Relaxed crystal structures

CdIn2Te4 (R-3m), relaxed in r2SCAN+rVV10:
{"group": "R-3m", "cell": {"a": 4.27, "c": 39.733}, "sites": [["Cd", "3a", 0, 0, 0], ["In", "6c", 0, 0, 0.4264], ["Te", "6c", 0, 0, 0.1306], ["Te", "6c", 0, 0, 0.2895]]}
